Relaxed point defects in GeSe2 (P21/c)

Each is one defect in a periodic cell, named by the atoms that it adds and removes. Nearby atoms may have rearranged, and its site needn't be the most stable one. Unless it was free, the lattice is the bulk crystal's, which may come from another functional.

One interstitial Zn atom (Ge32Se64Zn, charge +2), loosely relaxed in r2SCAN+rVV10:
97
Lattice="6.8346 0 11.8585 7.235 0 -11.8267 0 16.9374 0" pbc="T T T"
Se 7.791 11.105 -10.704
Ge 6.113 0.014 -9.498
Se 8.553 0.417 -9.279
Ge 5.975 10.957 -9.188
Ge 8.232 8.448 -8.269
Ge 8.374 2.606 -8.237
Se 5.893 8.816 -8.158
Se 6.079 12.601 -7.498
Se 5.294 16.337 -7.37
Se 9.452 10.218 -7.237
Se 8.749 6.443 -7.087
Se 6.496 2.788 -6.881
Se 5.443 10.404 -4.761
Se 11.124 13.946 -4.81
Se 4.108 14.094 -4.755
Se 7.684 14.208 -4.781
Se 9.068 0.597 -4.475
Se 4.789 6.588 -4.522
Se 8.201 4.291 -4.27
Se 8.312 8.089 -3.68
Ge 5.961 8.443 -3.538
Se 11.853 2.996 -3.418
Ge 2.493 2.638 -3.334
Ge 5.891 14.403 -3.254
Ge 9.515 2.588 -3.248
Se 4.818 2.932 -3.163
Ge 2.35 13.713 -3.215
Ge 9.372 13.66 -3.226
Ge 11.843 5.242 -2.673
Ge 4.805 5.251 -2.588
Ge 8.301 5.97 -2.618
Ge 11.677 11.033 -2.599
Ge 4.663 11.058 -2.613
Se 9.338 11.43 -2.44
Se 2.324 11.494 -2.423
Ge 8.227 16.898 -2.336
Se 5.877 16.545 -2.222
Se 5.952 12.77 -1.567
Se 12.964 12.764 -1.562
Se 12.137 9.039 -1.395
Se 5.121 9.066 -1.397
Se 1.213 2.034 -1.319
Se 9.413 15.085 -1.339
Se 2.277 15.19 -1.342
Se 8.725 1.928 -1.111
Se 3.014 5.617 -1.069
Se 10.085 5.629 -1.13
Se 6.511 5.796 -1.066
Zn 2.356 1.898 0.803
Se 7.602 11.218 1.136
Se 5.231 14.981 1.087
Se 12.561 14.983 1.143
Se 11.059 11.345 1.16
Se 4.014 11.353 1.161
Se 11.95 1.892 1.315
Se 4.767 1.989 1.266
Se 1.855 7.857 1.396
Se 8.969 7.894 1.442
Se 8.182 4.165 1.561
Se 1.174 4.032 1.677
Se 8.092 0.394 2.171
Ge 5.767 16.905 2.316
Se 4.771 5.546 2.503
Se 11.75 5.484 2.54
Ge 2.437 5.935 2.626
Ge 9.399 5.906 2.663
Ge 5.8 11.031 2.656
Ge 2.231 11.632 2.698
Ge 9.295 11.726 2.7
Ge 8.198 2.523 3.23
Ge 11.745 3.241 3.254
Ge 4.71 3.332 3.296
Ge 4.483 14.327 3.268
Ge 11.683 14.319 3.275
Se 9.336 13.991 3.408
Se 2.166 13.873 3.481
Ge 8.101 8.526 3.576
Se 5.755 8.895 3.691
Se 5.884 12.713 4.313
Se 4.898 16.374 4.449
Se 9.263 10.341 4.609
Se 9.982 2.723 4.741
Se 6.414 2.701 4.778
Se 8.569 6.538 4.791
Se 3.018 2.972 4.923
Se 5.28 10.431 7.086
Se 7.512 14.236 7.059
Se 8.86 0.636 7.333
Se 4.669 6.625 7.25
Se 8.122 4.383 7.495
Se 8.146 8.127 8.245
Ge 5.786 8.462 8.297
Ge 5.645 14.328 8.519
Ge 8.11 5.985 9.244
Ge 7.866 16.844 9.366
Se 5.537 16.52 9.451
Se 6.303 5.703 10.738

One interstitial Zn atom (Ge32Se64Zn), loosely relaxed in r2SCAN+rVV10:
97
Lattice="6.8346 0 11.8585 7.235 0 -11.8267 0 16.9374 0" pbc="T T T"
Se 7.795 11.14 -10.726
Ge 6.27 0.045 -9.414
Ge 5.994 10.958 -9.2
Se 8.658 0.498 -9.097
Ge 8.274 8.454 -8.272
Se 5.924 8.82 -8.185
Ge 8.369 2.697 -8.009
Se 6.088 12.564 -7.474
Se 9.452 10.271 -7.26
Se 5.378 16.324 -7.31
Se 8.805 6.496 -7.058
Se 6.357 2.783 -6.816
Se 10.089 3.196 -6.572
Se 5.395 10.351 -4.798
Se 4.128 14.111 -4.756
Se 11.167 14.106 -4.805
Se 7.74 14.228 -4.823
Se 9.019 0.65 -4.455
Se 4.784 6.561 -4.494
Se 8.123 4.379 -4.172
Se 8.272 8.115 -3.561
Ge 5.921 8.427 -3.521
Se 11.81 3.053 -3.394
Ge 5.946 14.399 -3.288
Ge 9.463 2.639 -3.232
Ge 2.459 2.652 -3.229
Se 4.8 2.97 -3.195
Ge 9.418 13.727 -3.243
Ge 2.363 13.769 -3.211
Ge 4.63 11.05 -2.66
Ge 11.805 5.287 -2.633
Ge 11.732 11.094 -2.619
Ge 4.791 5.256 -2.531
Ge 8.238 6 -2.48
Se 2.304 11.53 -2.462
Se 9.392 11.476 -2.507
Ge 8.238 16.917 -2.304
Se 5.893 16.485 -2.165
Se 6.008 12.7 -1.653
Se 12.992 12.829 -1.563
Se 5.032 9.068 -1.407
Se 12.163 9.104 -1.395
Se 9.437 15.095 -1.321
Se 2.288 15.162 -1.282
Se 1.319 2.063 -1.152
Se 8.744 1.939 -1.075
Se 2.964 5.608 -1.05
Se 10.075 5.675 -1.054
Se 6.428 5.868 -0.95
Se 5.034 1.674 0.441
Se 5.389 14.763 1.004
Zn 2.756 1.974 1.054
Se 7.618 11.231 1.156
Se 4.037 11.294 1.155
Se 11.069 11.337 1.154
Se 12.709 15.004 1.209
Se 11.923 1.81 1.379
Se 1.884 7.856 1.414
Se 8.99 7.876 1.472
Se 8.096 4.167 1.567
Se 1.241 4.014 1.798
Ge 5.774 16.925 1.915
Se 8.127 0.358 2.051
Se 4.786 5.44 2.566
Se 11.698 5.429 2.566
Ge 9.353 5.848 2.677
Ge 2.536 5.935 2.66
Ge 5.814 11.044 2.681
Ge 2.25 11.666 2.668
Ge 9.321 11.738 2.708
Ge 8.006 2.451 3.191
Ge 4.333 3.051 3.187
Ge 4.557 14.367 3.178
Ge 11.644 3.181 3.295
Ge 11.762 14.333 3.3
Se 2.229 13.913 3.398
Se 9.401 14.015 3.376
Ge 8.12 8.514 3.596
Se 5.78 8.898 3.691
Se 4.9 16.51 4.137
Se 5.853 12.717 4.339
Se 9.278 10.349 4.617
Se 6.234 2.644 4.695
Se 9.816 2.69 4.703
Se 8.584 6.536 4.821
Se 5.342 10.464 7.076
Se 7.527 14.278 7.059
Se 4.644 6.661 7.276
Se 8.871 0.645 7.437
Se 8.038 4.34 7.539
Se 8.144 8.12 8.246
Ge 5.793 8.484 8.299
Ge 5.685 14.425 8.541
Ge 8.073 5.975 9.248
Se 5.587 16.585 9.537
Ge 7.924 16.917 9.51
Se 6.276 5.751 10.765

One interstitial Zn atom (Ge32Se64Zn, charge -2), relaxed in r2SCAN+rVV10:
97
Lattice="6.8346 0 11.8585 7.235 0 -11.8267 0 16.9374 0" pbc="T T T"
Se 8.492 0.502 -9.545
Ge 6.175 0.016 -9.353
Ge 6.132 10.984 -9.375
Se 5.801 8.718 -8.728
Ge 8.378 2.633 -8.486
Ge 8.068 8.498 -8.011
Se 6.053 12.401 -7.473
Se 5.334 16.268 -7.233
Se 6.545 2.743 -6.984
Se 8.582 6.437 -6.923
Se 8.581 10.317 -6.707
Se 4.183 13.923 -5.23
Se 7.937 14.205 -5.079
Se 5.319 10.24 -4.821
Se 9.163 0.579 -4.56
Se 4.823 6.466 -4.503
Se 8.194 4.242 -4.253
Ge 5.949 14.28 -3.777
Se 8.286 8.021 -3.674
Ge 5.921 8.376 -3.528
Ge 9.475 13.682 -3.384
Se 11.855 2.959 -3.34
Ge 9.509 2.533 -3.25
Ge 2.362 2.516 -2.994
Se 4.721 2.88 -3.05
Ge 2.792 13.94 -2.974
Ge 11.83 5.231 -2.676
Ge 4.571 11.013 -2.674
Ge 11.739 11.049 -2.726
Se 9.397 11.432 -2.656
Se 5.815 16.45 -2.713
Ge 8.255 5.921 -2.596
Se 2.305 11.514 -2.568
Ge 4.766 5.185 -2.53
Ge 8.136 16.822 -2.517
Se 12.684 16.504 -2.089
Se 5.968 12.823 -1.917
Se 13.025 12.702 -1.603
Se 12.146 9.051 -1.494
Se 5.183 9.088 -1.393
Se 9.269 15.019 -1.447
Se 8.592 1.808 -1.182
Se 10.064 5.575 -1.13
Se 6.495 5.74 -1.018
Se 3.009 5.763 -1.045
Se 1.343 2.138 -0.887
Se 2.013 15.248 -0.515
Se 4.149 11.631 0.671
Se 7.78 11.333 0.888
Se 11.167 11.498 1.045
Se 5.368 15.074 1.034
Se 0.836 11.363 1.113
Zn 0.838 13.916 1.185
Se 9.027 7.866 1.32
Se 12.577 14.89 1.316
Se 11.751 1.735 1.403
Se 4.698 1.957 1.362
Se 8.141 4.121 1.602
Se 1.157 4.285 1.656
Se 2.088 8.091 1.758
Ge 5.805 11.173 2.192
Ge 5.832 0.073 2.319
Se 8.19 0.397 2.293
Se 11.712 5.425 2.54
Ge 9.372 5.899 2.612
Ge 9.359 11.754 2.564
Se 4.704 5.578 2.686
Ge 2.361 6 2.817
Ge 2.643 11.358 3.009
Ge 4.496 14.401 3.143
Se 5.709 8.984 3.226
Ge 8.167 2.525 3.333
Ge 11.686 3.175 3.287
Ge 4.68 3.295 3.307
Ge 8.035 8.58 3.379
Se 2.171 13.893 3.377
Se 9.298 13.995 3.352
Ge 11.656 14.224 3.523
Se 5.783 12.637 4.087
Se 4.968 16.361 4.426
Se 9.221 10.343 4.451
Se 8.46 6.619 4.682
Se 9.944 2.794 4.845
Se 6.376 2.75 4.859
Se 2.923 2.917 4.854
Se 5.361 10.394 6.973
Se 4.114 14.077 7.044
Se 4.622 6.59 7.224
Se 7.728 14.344 7.253
Se 8.121 4.254 7.605
Se 8.818 0.382 7.898
Se 8.14 8.056 8.164
Ge 5.795 8.43 8.217
Ge 5.85 14.428 8.608
Ge 8.104 5.948 9.243
Ge 7.761 16.914 10.049
Se 6.267 5.769 10.729

One interstitial Zn atom (Ge32Se64Zn, charge -1, atomic moments summing to 0.7 μB), loosely relaxed in r2SCAN+rVV10:
97
Lattice="6.8346 0 11.8585 7.235 0 -11.8267 0 16.9374 0" pbc="T T T"
Se 7.801 11.161 -10.749
Ge 6.297 0.06 -9.366
Ge 6.007 10.962 -9.217
Se 8.668 0.47 -8.958
Ge 8.297 8.441 -8.324
Se 5.947 8.818 -8.216
Ge 8.402 2.721 -7.97
Se 6.071 12.564 -7.485
Se 9.457 10.263 -7.29
Se 5.353 16.322 -7.286
Se 8.839 6.497 -7.106
Se 6.388 2.825 -6.77
Se 10.129 3.187 -6.535
Se 11.107 14.026 -4.851
Se 5.469 10.388 -4.778
Se 7.694 14.23 -4.815
Se 4.092 14.105 -4.744
Se 8.998 0.693 -4.459
Se 4.858 6.617 -4.52
Se 8.281 4.489 -4.198
Se 8.328 8.16 -3.483
Ge 5.974 8.448 -3.509
Se 4.939 3.008 -3.381
Se 11.844 3.032 -3.333
Ge 5.905 14.414 -3.276
Ge 9.485 2.672 -3.229
Ge 2.311 13.742 -3.213
Ge 9.382 13.731 -3.243
Ge 2.501 2.718 -3.004
Ge 4.634 11.054 -2.658
Ge 4.864 5.213 -2.609
Ge 11.827 5.28 -2.603
Ge 11.693 11.08 -2.619
Se 2.303 11.49 -2.487
Se 9.351 11.485 -2.486
Ge 8.274 6.024 -2.426
Ge 8.201 0.015 -2.317
Se 5.855 16.52 -2.191
Se 5.973 12.725 -1.633
Se 12.947 12.83 -1.602
Se 5.035 9.074 -1.409
Se 12.161 9.099 -1.395
Se 2.151 15.075 -1.267
Se 9.383 15.114 -1.332
Se 3.007 5.583 -1.151
Se 8.703 1.976 -1.087
Se 10.113 5.678 -1.005
Se 6.432 5.868 -0.956
Se 0.941 1.856 -0.88
Se 4.907 1.686 0.499
Zn 2.556 1.749 0.941
Se 5.376 14.797 0.992
Se 7.626 11.239 1.137
Se 4.041 11.292 1.139
Se 11.079 11.335 1.138
Se 12.75 15.033 1.222
Se 11.966 1.834 1.428
Se 1.906 7.838 1.362
Se 9.014 7.886 1.476
Se 8.133 4.182 1.585
Se 1.268 3.988 1.808
Ge 5.766 0.01 1.927
Se 8.118 0.392 2.024
Se 4.833 5.459 2.527
Se 11.725 5.436 2.605
Ge 2.576 5.915 2.609
Ge 2.256 11.67 2.649
Ge 9.384 5.866 2.694
Ge 5.821 11.043 2.662
Ge 9.332 11.746 2.688
Ge 4.356 3.059 3.149
Ge 8.023 2.47 3.216
Ge 4.562 14.382 3.171
Se 9.405 14.025 3.345
Ge 11.765 14.351 3.293
Ge 11.659 3.189 3.352
Se 2.231 13.916 3.378
Ge 8.141 8.524 3.598
Se 5.795 8.903 3.68
Se 4.922 16.514 4.153
Se 5.854 12.719 4.314
Se 9.298 10.369 4.605
Se 6.243 2.629 4.704
Se 9.821 2.691 4.739
Se 8.59 6.553 4.834
Se 7.507 14.17 7.005
Se 5.29 10.446 7.074
Se 4.597 6.664 7.307
Se 8.014 4.303 7.498
Se 8.954 0.68 7.58
Se 8.14 8.131 8.227
Ge 5.792 8.472 8.296
Ge 5.655 14.387 8.457
Ge 8.094 5.938 9.156
Se 5.527 16.535 9.408
Ge 7.869 16.913 9.545
Se 6.324 5.786 10.743

One interstitial Zn atom (Ge32Se64Zn, charge +1, atomic moments summing to 0.7 μB), loosely relaxed in r2SCAN+rVV10:
97
Lattice="6.8346 0 11.8585 7.235 0 -11.8267 0 16.9374 0" pbc="T T T"
Se 7.793 11.143 -10.712
Ge 6.196 0.03 -9.458
Se 8.607 0.461 -9.2
Ge 5.99 10.96 -9.187
Ge 8.266 8.459 -8.269
Se 5.919 8.817 -8.17
Ge 8.417 2.66 -8.112
Se 6.081 12.577 -7.47
Se 5.363 16.336 -7.332
Se 9.46 10.255 -7.245
Se 8.802 6.476 -7.081
Se 6.446 2.774 -6.864
Se 5.405 10.372 -4.772
Se 11.123 14.032 -4.811
Se 7.69 14.242 -4.772
Se 4.112 14.135 -4.733
Se 4.78 6.562 -4.5
Se 9.032 0.616 -4.447
Se 8.166 4.325 -4.224
Se 8.279 8.101 -3.615
Ge 5.928 8.428 -3.521
Se 11.835 3.024 -3.402
Ge 2.471 2.643 -3.277
Ge 9.492 2.608 -3.233
Se 4.806 2.939 -3.16
Ge 9.385 13.698 -3.221
Ge 2.344 13.751 -3.206
Ge 5.903 14.415 -3.234
Ge 11.826 5.265 -2.652
Ge 8.269 5.979 -2.552
Ge 4.638 11.057 -2.63
Ge 11.698 11.066 -2.607
Ge 4.8 5.246 -2.549
Se 9.358 11.454 -2.474
Se 2.305 11.523 -2.436
Ge 8.237 16.909 -2.293
Se 5.884 16.533 -2.157
Se 5.968 12.734 -1.589
Se 12.963 12.808 -1.567
Se 5.066 9.071 -1.395
Se 12.15 9.076 -1.391
Se 9.416 15.081 -1.308
Se 2.245 15.183 -1.301
Se 1.211 2.054 -1.244
Se 8.75 1.938 -1.077
Se 2.99 5.621 -1.055
Se 10.084 5.663 -1.094
Se 6.476 5.823 -1.001
Zn 2.499 1.878 0.849
Se 4.897 1.868 0.879
Se 5.287 14.875 1.05
Se 7.616 11.243 1.149
Se 4.032 11.337 1.167
Se 11.07 11.337 1.162
Se 12.652 14.982 1.188
Se 11.926 1.844 1.348
Se 1.88 7.873 1.406
Se 8.999 7.896 1.458
Se 8.187 4.155 1.56
Se 1.285 4.018 1.743
Se 8.102 0.38 2.083
Ge 5.76 16.919 2.122
Se 4.836 5.566 2.524
Se 11.749 5.464 2.559
Ge 2.536 5.962 2.64
Ge 9.4 5.884 2.664
Ge 5.817 11.046 2.675
Ge 2.242 11.658 2.686
Ge 9.315 11.745 2.705
Ge 8.11 2.483 3.214
Ge 4.58 3.242 3.218
Ge 4.517 14.348 3.238
Ge 11.706 3.215 3.273
Ge 11.735 14.33 3.303
Se 2.193 13.9 3.447
Se 9.379 14.017 3.392
Ge 8.124 8.529 3.584
Se 5.78 8.903 3.692
Se 5.873 12.721 4.335
Se 4.912 16.444 4.303
Se 9.277 10.357 4.613
Se 6.347 2.665 4.749
Se 9.911 2.7 4.719
Se 8.592 6.542 4.799
Se 2.957 3.063 5.13
Se 5.31 10.451 7.085
Se 7.511 14.257 7.058
Se 4.662 6.645 7.265
Se 8.861 0.636 7.396
Se 8.082 4.361 7.522
Se 8.146 8.128 8.251
Ge 5.789 8.477 8.301
Ge 5.647 14.38 8.519
Ge 8.093 5.984 9.25
Ge 7.865 16.882 9.436
Se 5.533 16.558 9.478
Se 6.293 5.722 10.755
